Relaxed point defects in Gd3Al5O12 (Ia-3d)

Each is one defect in a periodic cell, named by the atoms that it adds and removes. Nearby atoms may have rearranged, and its site needn't be the most stable one. Unless it was free, the lattice is the bulk crystal's, which may come from another functional.

One interstitial Co atom (Al20CoGd12O48, net moment 1 μB), relaxed in r2SCAN with the lattice free:
81
Lattice="-6.1186 -6.0703 6.076 6.0861 -6.0525 -6.0911 6.0995 -6.0375 6.0893" pbc="T T T"
O 7.321 -8.47 -3.445
Al 4.547 -6.076 -3.006
Al 3.049 -3.055 -3.049
O 3.416 -4.839 -2.432
O 5.714 -6.643 -1.794
Gd 6.115 -9.075 -1.538
O 2.454 -2.624 -1.255
O 8.542 -9.469 -1.246
O 3.695 -8.717 -1.217
O 1.784 -6.446 -0.598
Al 9.12 -10.605 -0.006
Al 3.014 -7.582 -0.015
Al -0.024 -6.059 0.002
Al 6.071 -6.049 -0.015
Gd 3.027 -4.52 -0.004
Al 12.042 -12.134 0.069
Gd 3.424 -10.535 0.318
O 5.687 -10.32 0.386
O 6.701 -7.831 0.385
O 0.582 -4.261 0.377
O 1.748 -12.42 0.525
O 7.905 -11.757 0.606
O 4.253 -6.438 0.572
O 2.406 -8.677 1.264
Gd -0.021 -9.088 1.514
Al 6.16 -9.059 1.533
Al 0 -3.04 1.524
O 5.688 -12.701 1.826
O -0.447 -11.576 1.833
O 0.351 -6.648 1.8
O 2.633 -4.817 2.431
O 9.51 -13.337 2.481
O 3.415 -10.899 2.591
O 4.83 -8.549 2.599
O 7.344 -9.674 2.687
O -1.224 -3.616 2.664
Gd 1.486 -12.114 3.046
Al 1.504 -6.057 3.019
Gd 4.539 -6.062 3.008
Al -3.034 -3.023 3.025
Al 3.036 -3.017 3.016
Al 4.565 -12.153 3.098
Gd 7.603 -12.11 3.055
Al 3.01 -9.067 3.083
Gd -1.545 -6.087 3.059
O 7.299 -14.56 3.444
O 1.208 -9.682 3.427
O -1.264 -8.52 3.409
O 3.395 -13.365 3.638
O 2.641 -7.285 3.625
O 6.385 -6.752 4.186
O 5.704 -11.526 4.293
O 0.391 -5.482 4.269
Al 5.995 -15.115 4.536
Al -0.033 -9.095 4.555
Gd 6.065 -9.084 4.558
O 3.63 -9.453 4.854
Co -4.289 -5.017 4.894
O 1.787 -11.724 5.486
O -1.736 -6.469 5.518
O 4.225 -5.722 5.48
O 6.318 -16.39 5.727
O 5.467 -13.88 5.692
O -0.636 -10.315 5.689
O 0.6 -7.878 5.688
Al -3.086 -7.523 6.028
Gd 3.036 -13.634 6.072
Al 3.022 -10.593 6.087
Gd 3.015 -7.581 6.073
Al 0.057 -6.097 6.072
O 5.482 -7.855 6.487
O 4.264 -11.716 6.674
O 3.612 -15.558 7.305
O 2.426 -9.422 7.289
O -2.52 -8.671 7.29
Gd -0.011 -9.099 7.595
O 0.313 -11.548 7.836
O 2.652 -13.405 8.471
Al 1.455 -12.228 8.999
O 2.661 -10.894 9.36
O -1.287 -9.666 9.459
